Relaxed crystal structures

ZnGa3ON3 (P1), relaxed in r2SCAN:
{"group": "P1", "cell": {"a": 6.395, "b": 6.395, "c": 10.393, "alpha": 90.03, "beta": 90.05, "gamma": 119.99}, "sites": [["Zn", "1a", 0, 0, 0], ["Zn", "1a", 0.1609, 0.8238, 0.2469], ["Zn", "1a", 0.4902, 0.496, 0.4992], ["Zn", "1a", 0.6615, 0.8387, 0.7503], ["Ga", "1a", 0.1494, 0.3239, 0.7559], ["Ga", "1a", 0.1569, 0.3376, 0.2557], ["Ga", "1a", 0.1579, 0.8303, 0.7543], ["Ga", "1a", 0.4832, 0.9973, 0.0055], ["Ga", "1a", 0.4829, 0.487, 0.0044], ["Ga", "1a", 0.5011, 0.0031, 0.5057], ["Ga", "1a", 0.6481, 0.828, 0.2561], ["Ga", "1a", 0.6577, 0.3231, 0.7541], ["Ga", "1a", 0.6584, 0.3285, 0.2543], ["Ga", "1a", 0.983, 0.4841, 0.5039], ["Ga", "1a", 0.985, 0.0023, 0.5061], ["Ga", "1a", 0.9913, 0.4963, 0.0042], ["O", "1a", 0.1554, 0.8286, 0.4501], ["O", "1a", 0.4846, 0.4846, 0.7016], ["O", "1a", 0.6442, 0.8216, 0.9498], ["O", "1a", 0.9831, 1.0011, 0.1995], ["N", "1a", 0.1498, 0.326, 0.4403], ["N", "1a", 0.1599, 0.338, 0.9402], ["N", "1a", 0.16, 0.8228, 0.9407], ["N", "1a", 0.4841, 0.9993, 0.69], ["N", "1a", 0.4898, 0.4957, 0.1915], ["N", "1a", 0.4992, 0.0016, 0.1899], ["N", "1a", 0.6564, 0.3294, 0.9406], ["N", "1a", 0.6594, 0.3262, 0.4404], ["N", "1a", 0.6602, 0.8367, 0.441], ["N", "1a", 0.9837, 0.4865, 0.19], ["N", "1a", 0.9896, 0.4962, 0.6905], ["N", "1a", 0.9998, 0.9996, 0.6908]]}

In7Ga5O18 (P-62m), relaxed in r2SCAN:
{"group": "P-62m", "cell": {"a": 5.801, "c": 12.152}, "sites": [["In", "1a", 0, 0, 0], ["In", "6i", 0.3363, 0, 0.2543], ["Ga", "2c", "1/3", "2/3", 0], ["Ga", "3g", 0.6668, 0, 0.5], ["O", "3f", 0.3596, 0, 0], ["O", "3g", 0.3334, 0, 0.5], ["O", "2e", 0, 0, 0.172], ["O", "4h", "1/3", "2/3", 0.1661], ["O", "6i", 0.667, 0, 0.3396]]}

In8Ga6O21 (P63/m), relaxed in r2SCAN:
{"group": "P6_3/m", "cell": {"a": 8.847, "c": 12.14}, "sites": [["In", "2b", 0, 0, 0], ["In", "12i", 0.2853, 0.8584, -0.0029], ["In", "2c", "1/3", "2/3", 0.25], ["Ga", "6h", 0.6242, 0.525, 0.25], ["Ga", "6h", 0.0438, 0.8104, 0.25], ["O", "2a", 0, 0, 0.25], ["O", "6h", 0.2802, 0.8713, 0.25], ["O", "6h", 0.7108, 0.1406, 0.25], ["O", "4f", "1/3", "2/3", 0.0783], ["O", "12i", 0.6188, 0.5247, 0.0877], ["O", "12i", 0.046, 0.8091, 0.0871]]}

In7Ga5O18 (Cm), relaxed in r2SCAN:
{"group": "Cm", "cell": {"a": 13.042, "b": 9.774, "c": 6.065, "beta": 101.92}, "sites": [["In", "2a", 0.0903, 0, 0.7927], ["Ga", "4b", 0.0965, 0.3384, 0.7952], ["Ga", "2a", 0.9164, 0, 0.2092], ["Ga", "4b", 0.9154, 0.3332, 0.2069], ["In", "2a", 0.6594, 0, 0.3132], ["In", "4b", 0.161, 0.1686, 0.314], ["In", "2a", 0.3532, 0, 0.6869], ["In", "4b", 0.8496, 0.1695, 0.6889], ["O", "2a", 0.1717, 0, 0.1099], ["O", "4b", 0.1652, 0.3349, 0.091], ["O", "2a", 0.8552, 0, 0.9082], ["O", "4b", 0.8451, 0.3354, 0.9119], ["O", "2a", 0.1822, 0, 0.5583], ["O", "4b", 0.1772, 0.3351, 0.5717], ["O", "2a", 0.8359, 0, 0.4317], ["O", "4b", 0.8357, 0.332, 0.4306], ["O", "2a", 0.4894, 0, 0.2523], ["O", "4b", 0.9903, 0.1667, 0.2493], ["O", "2a", 0.5217, 0, 0.7484], ["O", "4b", 0.0154, 0.1841, 0.7404]]}

InGaO3 (Pnma), relaxed in r2SCAN:
{"group": "Pnma", "cell": {"a": 6.022, "b": 3.227, "c": 12.668}, "sites": [["Ga", "4c", 0.1345, 0.25, 0.1587], ["In", "4c", 0.3537, 0.25, 0.9035], ["O", "4c", 0.8699, 0.25, 0.0884], ["O", "4c", 0.3965, 0.25, 0.08], ["O", "4c", 0.8593, 0.25, 0.7668]]}

InGaO3 (Pna21), relaxed in r2SCAN:
{"group": "Pna2_1", "cell": {"a": 5.295, "b": 9.166, "c": 9.802}, "sites": [["In", "4a", 0.7028, 0.8431, 0.0148], ["In", "4a", 0.6942, 0.4501, 1], ["Ga", "4a", 0.2154, 0.3528, 0.7881], ["Ga", "4a", 0.8335, 0.6553, 0.71], ["O", "4a", 0.3548, 0.8451, 0.8973], ["O", "4a", 0.0095, 0.4953, 0.6442], ["O", "4a", 0.511, 0.6839, 0.6451], ["O", "4a", 0.5597, 0.6601, 0.1288], ["O", "4a", 0.8906, 0.3141, 0.8624], ["O", "4a", 0.3609, 0.4957, 0.8947]]}

InGaO3 (R3m), relaxed in r2SCAN:
{"group": "R3m", "cell": {"a": 3.309, "c": 18.206}, "sites": [["In", "3a", 0, 0, 0], ["Ga", "3a", 0, 0, 0.499], ["O", "3a", 0, 0, 0.3904], ["O", "3a", 0, 0, 0.6067], ["O", "3a", 0, 0, 0.1638]]}
